Relaxed structures from a DFT study of interstitial Mo in Al5Mo (R-3c)

They can include metastable forms and reference structures, such as a clean host or a free molecule. Learned potentials proposed many of the starting structures, and made any amorphous part.

A periodic cell (Al160Mo33), relaxed in r2SCAN:
193
Lattice="9.8071 5.6621 8.7374 -9.8071 5.6621 8.7374 0 -11.3243 8.7374" pbc="T T T"
Al -1.605 -0.045 2.182
Al 0.757 1.412 2.192
Al 0.018 -2.825 4.311
Al -2.432 1.401 4.303
Al 2.468 1.394 4.317
Mo 0.007 -5.641 4.374
Mo -2.436 -1.406 4.368
Al 0.021 -0.006 4.42
Mo 0.022 2.82 4.361
Mo 4.907 2.832 4.383
Al 1.717 -0.003 6.546
Al -0.817 1.433 6.544
Al 1.649 2.772 6.547
Al -0.838 -7.008 6.556
Al -0.75 -4.225 6.558
Al -3.247 -2.761 6.569
Al 1.634 -2.778 6.555
Al -0.816 -1.454 6.551
Al -3.198 -0.014 6.56
Al 4.089 1.453 6.553
Al -3.277 2.72 6.55
Al -5.693 4.177 6.561
Al -0.719 4.162 6.555
Al 4.164 4.24 6.559
Al -0.023 -8.476 8.681
Mo -2.441 -7.059 8.745
Al -2.438 -4.226 8.704
Al 2.464 -4.229 8.677
Mo 0.009 -2.816 8.744
Mo 4.915 -2.814 8.738
Al -4.879 0.021 8.691
Al 0.04 0.006 8.661
Al 4.918 0.007 8.686
Mo -7.338 1.44 8.74
Mo -2.433 1.421 8.73
Mo 2.483 1.426 8.723
Mo 7.365 1.427 8.739
Al -2.407 4.214 8.697
Al 2.48 4.243 8.684
Al -7.359 4.276 8.666
Al 7.351 4.252 8.686
Mo 0.035 5.632 8.744
Mo 9.787 5.667 8.743
Mo 2.409 -7.049 8.752
Al -0.001 -5.637 8.806
Mo -4.872 -2.797 8.761
Al -2.424 -1.405 8.809
Al 2.477 -1.405 8.802
Al -4.884 2.844 8.802
Al 0.037 2.829 8.795
Al 4.929 2.832 8.796
Al -1.602 -8.453 10.91
Al -4.056 -7.099 10.931
Al 0.834 -7.114 10.921
Al -1.688 -5.644 10.942
Al 3.227 -5.649 10.923
Al 0.862 -4.182 10.936
Al 5.745 -4.184 10.924
Al 3.306 -2.85 10.928
Al -4.134 -1.402 10.931
Al 0.786 -1.409 10.917
Al 5.668 -1.397 10.931
Al -6.488 0.069 10.936
Al -1.553 0.097 10.862
Al 3.285 0.055 10.931
Al -8.945 1.385 10.926
Al -4.025 1.39 10.926
Al 0.888 1.427 10.886
Al 5.752 1.374 10.931
Al -1.637 2.848 10.926
Al 8.13 2.838 10.925
Al -6.573 2.851 10.917
Al 3.261 2.869 10.905
Al -8.948 4.296 10.915
Al -4.035 4.327 10.9
Al 0.875 4.318 10.917
Al 5.756 4.307 10.923
Al -6.482 5.634 10.898
Al -1.574 5.618 10.934
Al 3.308 5.645 10.916
Al 3.239 -8.441 10.978
Al -4.051 -4.172 10.962
Al -1.585 -2.871 10.956
Al -6.496 -2.847 10.954
Al -2.403 -1.274 12.939
Al 0.031 -5.68 13.033
Al 4.908 -5.647 13.05
Al 7.354 -1.397 13.047
Mo 0.074 0.115 12.997
Al -4.874 2.85 13.044
Al 0.04 2.875 13.05
Al -2.439 7.092 13.039
Al 2.456 7.099 13.038
Mo -4.892 -8.48 13.114
Al -2.404 -7.123 13.124
Al -4.918 -5.639 13.06
Mo 2.488 -4.261 13.098
Mo 7.352 -4.232 13.1
Al -7.344 -1.398 13.061
Al 2.415 -1.403 13.083
Mo -4.865 0.021 13.115
Mo 4.878 0.018 13.132
Al 2.488 1.529 13.108
Al 4.935 2.864 13.053
Mo -7.335 4.255 13.097
Mo -2.435 4.276 13.102
Mo 2.482 4.296 13.102
Al -4.883 5.673 13.149
Al 2.472 -7.079 13.172
Mo -2.481 -4.261 13.196
Al -4.899 -2.809 13.23
Al 0.014 -2.827 13.197
Al 4.902 -2.82 13.163
Al -7.327 1.434 13.171
Al 7.366 1.431 13.168
Al -2.401 1.487 13.156
Al 0.021 5.686 13.163
Al 4.92 5.684 13.164
Al -1.973 -2.436 15.105
Al -3.242 -5.907 15.239
Mo -0.04 -1.156 15.244
Al 1.699 -5.653 15.303
Al 6.526 -5.616 15.289
Al -6.104 -4.465 15.268
Al -0.675 -4.514 15.283
Al 4.111 -4.287 15.287
Al 8.943 -4.273 15.286
Al 1.828 -2.865 15.282
Al -8.168 -2.787 15.281
Al 6.599 -2.818 15.29
Al -5.708 -1.361 15.329
Al 4.172 -1.376 15.325
Al -3.16 -0.069 15.27
Al -8.181 -0.02 15.292
Al 6.548 -0.019 15.299
Al 1.967 0.175 15.284
Al -5.627 1.419 15.293
Al -0.688 1.418 15.306
Al 4.237 1.491 15.309
Al -3.261 2.868 15.294
Al 1.64 2.933 15.297
Al -5.72 4.21 15.287
Al -0.835 4.217 15.296
Al 4.084 4.234 15.302
Al -3.211 5.668 15.289
Al 1.692 5.684 15.297
Al -0.837 7.12 15.288
Al 4.062 7.108 15.288
Al -3.282 8.448 15.287
Al 1.6 8.451 15.287
Al -0.814 9.89 15.295
Al -3.918 -3.537 15.592
Al -0.028 -2.79 17.325
Mo -4.866 -5.59 17.388
Al 4.915 -2.815 17.439
Al -2.448 1.424 17.406
Al 0.01 5.68 17.422
Mo 4.916 -5.646 17.474
Al -7.426 -4.229 17.545
Al 2.462 -4.235 17.542
Al 7.351 -4.242 17.532
Mo -2.547 -1.443 17.495
Mo 2.479 -1.381 17.466
Al -4.882 0.038 17.532
Al 0.029 0.061 17.497
Al 2.503 1.506 17.461
Mo 0.015 2.886 17.497
Al -2.445 4.261 17.536
Al 0.003 8.5 17.537
Al -2.36 -4.285 17.553
Al -5.069 -2.716 17.595
Al 4.922 0.033 17.551
Al 2.47 4.29 17.554
Al -4.115 -4.208 19.643
Al 0.766 -4.204 19.628
Al -1.603 -2.762 19.641
Al 0.832 -1.433 19.641
Al -1.69 0.013 19.628
Al 0.834 1.474 19.643
Al 5.677 -4.226 19.663
Al 3.297 -2.755 19.66
Al -4.063 -1.428 19.7
Al 3.217 0.019 19.658
Al -1.617 2.806 19.653
Al 0.783 4.261 19.676
Al -1.594 5.717 19.661
Mo 0.002 -2.816 21.839
Al -0.044 0.016 21.754
Mo 2.381 1.418 21.811
Al -2.454 -1.409 21.891
Al 2.442 -1.398 21.889
Al -0.021 2.845 21.897
Al 1.452 -0.01 23.995

A periodic cell (Al160Mo33), relaxed in r2SCAN:
193
Lattice="9.8071 5.6621 8.7374 -9.8071 5.6621 8.7374 0 -11.3243 8.7374" pbc="T T T"
Al 0.733 1.247 2.216
Al -0.009 -2.835 4.319
Al -2.476 1.399 4.314
Al 2.43 1.411 4.321
Mo 2.438 -1.411 4.371
Mo -0.04 2.766 4.4
Al -0.038 -0.035 4.456
Al -0.796 -4.237 6.511
Al -5.75 1.473 6.55
Al -3.3 2.804 6.534
Al 6.497 2.799 6.547
Al 1.584 -5.672 6.567
Al 1.588 -2.774 6.569
Al -0.858 -1.462 6.582
Al 4.021 -1.443 6.582
Al -3.24 -0.003 6.557
Al 1.655 -0.001 6.57
Al -0.861 1.454 6.568
Al 4.033 1.473 6.551
Al 1.59 2.791 6.552
Al -0.185 -5.753 8.615
Al -0.052 -8.55 8.665
Al -2.476 -4.214 8.679
Al 2.529 -4.191 8.658
Mo -0.026 -2.932 8.715
Al -4.915 0.008 8.674
Al 4.896 0.009 8.669
Al -0.041 0.05 8.714
Mo 7.346 1.429 8.736
Mo -2.494 1.451 8.713
Mo 2.433 1.451 8.745
Al -0.054 2.916 8.75
Al -7.362 4.248 8.673
Al 7.346 4.24 8.678
Al -2.483 4.279 8.656
Al 2.43 4.274 8.659
Mo 9.791 5.642 8.73
Mo 2.405 -7.014 8.823
Al -2.459 -1.413 8.804
Al -4.916 2.844 8.789
Al 4.893 2.844 8.772
Al 2.399 -1.424 8.886
Al 1.102 -5.167 10.617
Al -1.672 -8.472 10.93
Al 0.814 -7.524 10.943
Al -1.677 -5.629 10.882
Al -4.044 -4.168 10.917
Al -6.508 -2.854 10.923
Al -1.522 -2.776 10.94
Al 3.57 -2.846 10.928
Al -4.116 -1.395 10.917
Al 5.743 -1.36 10.907
Al -6.516 0.048 10.921
Al -1.575 0.108 10.904
Al 3.392 0.146 10.928
Al -8.96 1.377 10.923
Al -4.072 1.381 10.914
Al 5.766 1.412 10.923
Al 0.83 1.786 10.926
Al -6.587 2.83 10.922
Al 8.124 2.839 10.921
Al -1.722 2.882 10.914
Al 3.275 2.92 10.886
Al -8.974 4.235 10.915
Al -4.079 4.302 10.914
Al 5.738 4.301 10.921
Al 0.826 4.409 10.901
Al -6.521 5.606 10.923
Al -1.627 5.649 10.908
Al 8.17 5.603 10.924
Al 3.288 5.656 10.911
Al -4.126 7.067 10.922
Al 3.493 -5.767 10.972
Mo 0.979 -0.618 10.967
Al 1.121 -2.932 11.106
Al -0.018 -5.653 12.981
Al -4.907 -5.633 13.04
Mo 2.449 -4.284 13.014
Al 2.454 -1.406 13.013
Al 7.364 -1.403 13.038
Al 4.891 2.831 13.047
Al -4.916 2.857 13.047
Al -2.464 7.098 13.046
Al 2.442 7.09 13.042
Mo 4.897 -8.481 13.096
Al -2.462 -7.064 13.15
Al 4.965 -5.649 13.086
Mo -7.354 -4.229 13.113
Mo -2.452 -4.207 13.095
Al -7.357 -1.398 13.061
Al -2.49 -1.341 13.054
Mo -4.923 0.025 13.108
Mo 4.932 0.019 13.112
Al 2.42 1.385 13.127
Al -0.083 2.914 13.102
Mo 2.422 4.229 13.078
Mo 7.339 4.246 13.11
Mo -2.482 4.293 13.108
Al 2.424 -7.084 13.15
Al -4.907 -2.801 13.167
Al 4.933 -2.818 13.178
Mo -0.065 0.117 13.213
Al -7.364 1.428 13.171
Al 7.343 1.422 13.16
Al -2.472 1.468 13.161
Al -4.922 5.672 13.173
Al -0.015 5.701 13.158
Al 4.885 5.665 13.164
Al -0.1 -2.723 13.271
Al 1.585 -5.599 15.248
Al 8.928 -1.42 15.233
Al -5.674 -7.059 15.284
Al -0.785 -7.054 15.257
Al 4.118 -7.067 15.279
Al -8.196 -5.606 15.295
Al -3.305 -5.589 15.274
Al 6.518 -5.619 15.3
Al -5.758 -4.272 15.293
Al -0.855 -4.286 15.28
Al 4.043 -4.289 15.269
Al -8.123 -2.801 15.313
Al -3.219 -2.795 15.284
Al 1.692 -2.814 15.254
Al 6.576 -2.839 15.29
Al -5.767 -1.335 15.31
Al -0.863 -1.302 15.348
Al 4.051 -1.35 15.274
Al -3.287 0.001 15.285
Al 1.611 -0.029 15.294
Al 6.504 -0.035 15.287
Al -5.655 1.441 15.277
Al 4.119 1.433 15.282
Al -0.794 1.477 15.324
Al -3.304 2.912 15.293
Al 1.593 2.867 15.279
Al 6.494 2.878 15.286
Al 4.042 4.205 15.28
Al -0.856 4.254 15.305
Al -3.237 5.683 15.294
Al 1.684 5.664 15.279
Al -0.854 7.133 15.287
Al 1.605 8.455 15.285
Al -0.765 9.907 15.291
Mo -0.015 -5.623 17.448
Al -4.907 -2.813 17.409
Al 0.003 -2.807 17.401
Al 4.879 -2.825 17.405
Al -2.433 1.442 17.415
Al 2.453 1.437 17.409
Al 0.01 5.68 17.415
Mo -4.918 -5.64 17.471
Mo 4.891 -5.649 17.465
Al 7.327 -4.262 17.53
Al -7.385 -4.24 17.544
Al -2.46 -4.22 17.52
Al 2.439 -4.229 17.507
Mo -2.45 -1.401 17.48
Mo 2.441 -1.405 17.466
Mo 7.307 -1.443 17.458
Al -4.855 0.018 17.513
Al 0.013 0.033 17.549
Al 4.892 0.014 17.533
Mo -4.862 2.841 17.466
Mo 4.892 2.844 17.472
Mo 0.004 2.858 17.487
Al -2.436 4.264 17.526
Al 2.451 4.258 17.524
Mo 2.444 7.087 17.471
Al -0.009 8.487 17.524
Al 0.766 -4.198 19.641
Al -6.466 -2.847 19.649
Al 5.649 -4.235 19.654
Al -1.589 -2.782 19.65
Al 3.283 -2.767 19.652
Al -3.996 -1.483 19.66
Al 0.849 -1.439 19.66
Al 5.732 -1.437 19.655
Al -1.651 0.004 19.667
Al 3.221 0.021 19.655
Al -3.966 1.453 19.656
Al 0.859 1.48 19.664
Al -1.578 2.809 19.663
Al 0.785 4.262 19.657
Al -1.592 5.721 19.651
Mo -0.002 -2.818 21.842
Mo 4.888 -2.819 21.836
Al 0.015 0.01 21.791
Mo -2.433 1.424 21.849
Mo -0.001 5.66 21.828
Al -2.431 -1.411 21.908
Al 2.454 -1.402 21.899
Al 0.025 2.829 21.893
Al -0.846 1.357 24.018

A periodic cell (Al160Mo33), relaxed in r2SCAN:
193
Lattice="9.8071 5.6621 8.7374 -9.8071 5.6621 8.7374 0 -11.3243 8.7374" pbc="T T T"
Al 0.833 -1.362 2.186
Al -1.605 -0.027 2.185
Al -0.001 -2.832 4.302
Al -2.456 1.432 4.3
Al 2.496 1.357 4.294
Mo 0 -5.655 4.362
Mo -2.445 -1.395 4.362
Al 0.022 0.005 4.436
Al -3.284 -2.777 6.542
Al 1.611 -2.845 6.544
Al -0.897 1.398 6.54
Al 6.519 2.808 6.547
Al 1.597 -5.703 6.552
Al -0.776 -4.25 6.551
Al -0.842 -1.473 6.552
Al 1.711 -0.17 6.582
Al -3.237 -0.012 6.551
Al 4.116 1.435 6.558
Al 1.631 2.383 6.571
Al -3.367 2.762 6.552
Al -1.049 4.141 6.601
Al -5.712 4.249 6.558
Al 2.462 4.254 8.61
Mo -0.009 -11.309 8.742
Al -0.007 -8.477 8.69
Mo -2.44 -7.054 8.737
Al 2.453 -4.252 8.685
Al -2.447 -4.223 8.676
Mo -4.881 -2.787 8.737
Mo 0.006 -2.829 8.738
Al -4.9 0.019 8.675
Al 0.014 -0.006 8.687
Al 4.921 -0.018 8.68
Mo -7.361 1.427 8.733
Mo -2.452 1.426 8.725
Al -7.378 4.255 8.682
Al -2.521 4.258 8.715
Al 7.351 4.274 8.668
Al 0 -5.651 8.8
Al 2.482 -1.452 8.822
Al -2.441 -1.408 8.801
Mo 2.484 1.349 8.766
Al -4.932 2.834 8.799
Al 0.021 2.824 8.779
Al 4.907 2.843 8.779
Al 0.759 -9.881 10.941
Al -1.596 -8.415 10.939
Al -4.077 -7.079 10.913
Al 0.86 -7.09 10.934
Al 3.24 -5.655 10.877
Al -1.708 -5.638 10.905
Al -4.059 -4.167 10.922
Al 0.856 -4.191 10.936
Al -1.577 -2.86 10.948
Al 3.302 -2.879 10.948
Al -6.507 -2.825 10.934
Al -4.126 -1.397 10.922
Al 0.789 -1.418 10.936
Al 5.684 -1.42 10.923
Al 3.305 0.037 10.934
Al -6.509 0.054 10.916
Al -1.589 0.055 10.917
Al 8.194 0.056 10.916
Al -4.053 1.382 10.913
Al 0.854 1.373 10.918
Al 5.744 1.386 10.9
Al -6.598 2.827 10.92
Al -1.674 2.84 10.908
Al 8.118 2.848 10.913
Al 3.229 2.853 10.886
Al -4.074 4.288 10.929
Al 0.859 4.308 10.877
Al 5.749 4.318 10.903
Al -6.517 5.602 10.91
Al -1.599 5.618 10.897
Al 3.299 5.621 10.908
Al -4.132 7.068 10.918
Al 2.628 -7.17 12.982
Al -4.93 -5.637 13.044
Al -0.085 -5.608 13.024
Al 4.92 -5.631 13.045
Al -7.373 -1.4 13.043
Al -2.453 -1.408 13.035
Al 7.359 -1.409 13.04
Al -4.903 2.823 13.044
Al 0.014 2.857 13.025
Al 4.926 2.862 13.022
Al -2.435 7.082 13.034
Al 2.44 7.101 13.03
Mo -4.914 -8.48 13.109
Al -2.508 -7.062 13.142
Mo 2.47 -4.349 13.081
Mo -7.367 -4.221 13.116
Mo -2.501 -4.238 13.095
Mo 7.359 -4.235 13.101
Al 2.484 -1.367 13.08
Mo -4.902 0.012 13.102
Mo 0.01 0.035 13.11
Mo 4.938 0.033 13.08
Al -2.449 1.427 13.138
Al 2.498 1.499 13.115
Mo -7.347 4.225 13.097
Mo -2.447 4.259 13.094
Mo 2.459 4.284 13.078
Al 0.005 5.678 13.135
Al 4.904 5.687 13.148
Mo -4.863 8.464 13.087
Mo 0.039 -8.431 13.189
Al -4.927 -2.815 13.155
Al 4.903 -2.83 13.17
Al -7.354 1.408 13.153
Al 7.36 1.427 13.155
Al -4.883 5.645 13.158
Al 0.044 -2.841 13.252
Al 1.341 -6.585 14.984
Al 4.121 -7.046 15.248
Al -3.397 -5.626 15.284
Al 6.488 -5.586 15.283
Al -5.785 -4.27 15.292
Al -1.125 -4.263 15.294
Al 8.952 -4.271 15.29
Al 3.968 -4.195 15.306
Al -8.148 -2.817 15.286
Al -3.299 -2.777 15.273
Al 6.56 -2.812 15.283
Mo 1.464 -2.035 15.333
Al -5.771 -1.358 15.28
Al 8.96 -1.369 15.288
Al -0.949 -1.271 15.295
Al 4.018 -1.309 15.27
Al -3.322 -0.005 15.289
Al 6.516 -0.037 15.281
Al 1.614 0.368 15.291
Al -5.681 1.422 15.287
Al -0.832 1.503 15.252
Al 4.166 1.465 15.28
Al -3.294 2.884 15.287
Al 1.618 2.992 15.268
Al -5.726 4.186 15.291
Al -0.844 4.239 15.278
Al 4.07 4.232 15.275
Al -3.204 5.672 15.283
Al 1.678 5.71 15.27
Al -0.839 7.14 15.281
Al 4.033 7.125 15.279
Al 1.595 8.468 15.288
Al 1.324 -4.349 15.471
Mo -0.004 -5.701 17.38
Al -4.92 -2.821 17.405
Al -0.009 -2.824 17.379
Al 4.934 -2.758 17.421
Al -2.447 1.413 17.413
Mo 0.022 2.812 17.444
Al 0.002 5.672 17.408
Mo -4.93 -5.655 17.478
Mo 4.896 -5.624 17.461
Al -7.388 -4.25 17.522
Al -2.489 -4.235 17.544
Al 7.351 -4.218 17.533
Mo -7.362 -1.419 17.456
Mo -2.488 -1.398 17.478
Al -4.899 0.005 17.526
Al 0.024 -0.032 17.493
Al 4.915 0.05 17.527
Al 2.526 1.497 17.468
Mo -4.895 2.829 17.477
Al -2.441 4.248 17.53
Al 2.459 4.284 17.524
Mo -2.443 7.088 17.465
Al -0.009 8.505 17.528
Al 2.544 -4.14 17.638
Mo 2.509 -1.3 17.579
Al 0.752 -4.231 19.62
Al -6.484 -2.837 19.599
Al -1.607 -2.767 19.64
Al -1.675 0.016 19.648
Al 0.851 1.45 19.645
Al -1.598 2.788 19.646
Al 0.76 4.247 19.646
Al 5.662 -4.213 19.65
Al 3.307 -2.719 19.714
Al -4.06 -1.452 19.654
Al 0.832 -1.446 19.66
Al 3.238 0.06 19.69
Al -4.05 1.461 19.653
Al 0.839 7.037 19.651
Mo 0.003 -2.822 21.832
Al -0.01 0.02 21.775
Al -2.448 -1.403 21.899
Al 2.431 -1.384 21.915
Al -0.007 2.84 21.89
Al -0.777 -1.397 24.022
Al 1.585 0.063 24.03

A periodic cell (Al160Mo33), relaxed in r2SCAN:
193
Lattice="9.8071 5.6621 8.7374 -9.8071 5.6621 8.7374 0 -11.3243 8.7374" pbc="T T T"
Al -0.001 -2.834 4.289
Al -2.436 1.414 4.304
Al 2.446 1.415 4.294
Al 0 -0.003 4.405
Mo -4.872 2.828 4.376
Al -0.757 -4.25 6.529
Al -3.273 -2.779 6.539
Al 1.611 -2.788 6.529
Al -0.835 -1.462 6.525
Al -3.219 -0.003 6.539
Al 1.682 0.004 6.523
Al -0.838 1.458 6.528
Al 4.052 1.463 6.532
Al -3.281 2.777 6.542
Al 1.61 2.798 6.53
Al 6.498 2.791 6.542
Al -5.621 4.233 6.584
Al -0.004 0.003 8.638
Al 2.445 4.258 8.643
Al 0.009 -8.495 8.658
Mo -2.429 -7.086 8.732
Al 2.442 -4.253 8.65
Al -2.412 -4.231 8.665
Mo -4.83 -2.801 8.74
Mo 0.007 -2.831 8.714
Mo 4.882 -2.818 8.716
Al -4.903 -0.005 8.664
Al 4.887 0.01 8.66
Mo -2.454 1.421 8.713
Mo 2.441 1.425 8.695
Mo 7.335 1.433 8.724
Al -7.36 4.247 8.664
Al -2.46 4.242 8.662
Al 7.353 4.249 8.662
Mo -0.009 5.627 8.729
Al 0.008 -5.668 8.778
Al -2.43 -1.403 8.776
Al 2.447 -1.41 8.757
Al -4.904 2.826 8.787
Al -0.009 2.828 8.766
Al 4.902 2.834 8.768
Al 0.767 -9.912 10.905
Al -1.589 -8.455 10.91
Al 3.262 -8.46 10.912
Al -4.015 -7.14 10.94
Al 0.837 -7.12 10.905
Al -1.667 -5.653 10.909
Al 3.201 -5.666 10.909
Al -4.034 -4.177 10.927
Al 0.829 -4.197 10.909
Al 5.676 -4.148 10.913
Al -6.492 -2.854 10.928
Al 3.271 -2.888 10.87
Al -1.602 -2.849 10.912
Al -4.114 -1.399 10.924
Al 0.761 -1.404 10.871
Al 5.648 -1.398 10.914
Al -6.511 0.041 10.906
Al -1.621 0.059 10.887
Al 3.273 0.065 10.872
Al -4.087 1.377 10.891
Al 0.841 1.391 10.858
Al 5.742 1.369 10.906
Al -6.598 2.833 10.903
Al -1.693 2.827 10.897
Al 8.116 2.823 10.909
Al 3.238 2.875 10.861
Al -8.965 4.29 10.906
Al -4.072 4.29 10.91
Al 0.849 4.277 10.883
Al 5.752 4.29 10.894
Al -6.518 5.617 10.907
Al -1.624 5.607 10.915
Al 3.308 5.619 10.918
Al 8.208 5.609 10.907
Al 5.722 7.051 10.921
Al 0.786 6.978 10.953
Al 0.008 -5.654 13.031
Al 4.89 -5.651 13.034
Al 2.51 -1.482 12.951
Al -7.352 -1.418 13.04
Al 7.343 -1.402 13.029
Mo 0.017 0.049 13.003
Al 2.505 1.567 13.018
Al -4.923 2.835 13.03
Al 0.006 2.885 12.985
Al 4.921 2.867 13.017
Al -2.469 7.07 13.032
Al 2.459 7.091 13.05
Mo 0.001 -8.491 13.089
Mo 4.883 -8.494 13.098
Al -4.866 -5.652 13.052
Mo -2.445 -4.239 13.089
Mo 2.443 -4.246 13.09
Mo 7.314 -4.212 13.133
Al -2.405 -1.397 13.065
Mo -4.901 0.004 13.097
Mo 4.866 0.005 13.099
Al -7.355 1.414 13.15
Al -2.512 1.421 13.095
Al 7.352 1.412 13.142
Mo -7.365 4.247 13.085
Mo -2.475 4.243 13.095
Mo 7.351 4.243 13.088
Mo 2.453 4.291 13.077
Al -4.917 5.661 13.148
Mo -0.023 8.455 13.15
Al -2.428 -7.078 13.162
Al 2.441 -7.068 13.157
Al -4.891 -2.818 13.168
Al 0.003 -2.795 13.165
Al 4.895 -2.811 13.168
Al -0.015 5.668 13.168
Al 4.91 5.667 13.159
Mo 1.848 0.029 14.85
Al -0.865 1.581 15.102
Al -0.846 -4.298 15.237
Al 4.201 1.432 15.218
Al 1.596 2.793 15.249
Al -0.76 -7.081 15.274
Al 4.125 -7.067 15.273
Al -3.287 -5.612 15.281
Al 1.601 -5.572 15.28
Al 6.498 -5.608 15.285
Al -5.755 -4.3 15.265
Al 4.052 -4.268 15.275
Al -8.119 -2.833 15.261
Al -3.185 -2.823 15.272
Al 6.583 -2.814 15.289
Al 1.724 -2.671 15.265
Al -5.73 -1.369 15.286
Al 8.969 -1.384 15.263
Al -8.193 -0.051 15.269
Al -3.27 -0.039 15.282
Al 6.538 -0.041 15.271
Al -5.67 1.415 15.275
Al -3.325 2.89 15.282
Al -5.758 4.209 15.266
Al 4.048 4.197 15.282
Al -0.848 4.261 15.274
Al 1.672 5.633 15.282
Al -3.246 5.674 15.272
Al -0.869 7.129 15.289
Al 4.061 7.113 15.284
Al 1.589 8.426 15.304
Al 4.054 -1.33 15.35
Al -0.683 -1.243 15.429
Al 0.677 0.748 16.838
Al 0.078 -3.113 17.35
Al -4.932 -2.852 17.397
Al 4.917 -2.84 17.41
Al -2.383 1.398 17.402
Al 2.885 1.386 17.4
Al -0.008 5.708 17.406
Mo -4.908 -5.661 17.467
Mo 4.899 -5.653 17.463
Al -7.362 -4.253 17.511
Al -2.476 -4.258 17.525
Al 2.492 -4.248 17.528
Al 7.366 -4.248 17.52
Mo -2.569 -1.455 17.48
Mo -7.362 -1.419 17.458
Al -4.908 0.021 17.529
Mo -0.084 3.011 17.487
Al 2.432 4.233 17.523
Al -2.494 4.267 17.517
Mo 2.453 7.076 17.46
Al -0.01 8.501 17.53
Mo 2.4 -1.438 17.619
Al 5.04 -0.046 17.56
Al -0.282 -0.846 18.196
Al 0.858 1.372 19.495
Al -4.142 -4.245 19.649
Al -1.606 5.689 19.635
Al 0.847 7.035 19.65
Al 3.423 -2.851 19.658
Al -1.584 -2.769 19.668
Al -4.139 -1.496 19.652
Al 3.284 -0.036 19.697
Al -1.629 2.79 19.652
Al 0.772 4.244 19.669
Al -1.94 0.065 19.76
Al 1.124 -1.698 19.939
Al -0.024 -0.008 21.722
Mo 2.431 1.404 21.8
Mo 0 5.667 21.83
Al -2.482 -1.435 21.913
Al -0.005 2.807 21.868
Al 2.55 -1.417 22.015
Al -0.772 -1.404 24.016
Al 1.587 0.052 24.011
Al -0.846 1.372 24.008
Mo -0.003 0.001 26.197
